Relaxed crystal structures

LiLuF4 (I4/mcm), relaxed in r2SCAN:
{"group": "I4/mcm", "cell": {"a": 5.187, "c": 10.2}, "sites": [["Lu", "4a", 0, 0, 0.25], ["Li", "4d", 0, 0.5, 0], ["F", "16l", 0.1871, 0.6871, 0.1336]]}

NaLuF4 (I4/mcm), relaxed in r2SCAN:
{"group": "I4/mcm", "cell": {"a": 5.269, "c": 10.964}, "sites": [["Lu", "4a", 0, 0, 0.25], ["Na", "4d", 0, 0.5, 0], ["F", "16l", 0.2244, 0.7244, 0.1374]]}

LiScF4 (I4/mcm), relaxed in r2SCAN:
{"group": "I4/mcm", "cell": {"a": 4.973, "c": 10.028}, "sites": [["Sc", "4a", 0, 0, 0.25], ["Li", "4d", 0, 0.5, 0], ["F", "16l", 0.1919, 0.6919, 0.1361]]}

MgPdF4 (I4/mcm), relaxed in r2SCAN:
{"group": "I4/mcm", "cell": {"a": 5.102, "c": 10.388}, "sites": [["Mg", "4a", 0, 0, 0.25], ["Pd", "4d", 0, 0.5, 0], ["F", "16l", 0.1843, 0.6843, 0.1433]]}

NaScF4 (I4/mcm), relaxed in r2SCAN:
{"group": "I4/mcm", "cell": {"a": 5.055, "c": 10.848}, "sites": [["Sc", "4a", 0, 0, 0.25], ["Na", "4d", 0, 0.5, 0], ["F", "16l", 0.2274, 0.7274, 0.1408]]}

CaZnF4 (I4/mcm), relaxed in r2SCAN:
{"group": "I4/mcm", "cell": {"a": 5.347, "c": 10.473}, "sites": [["Ca", "4a", 0, 0, 0.25], ["Zn", "4d", 0, 0.5, 0], ["F", "16l", 0.1918, 0.6918, 0.1257]]}
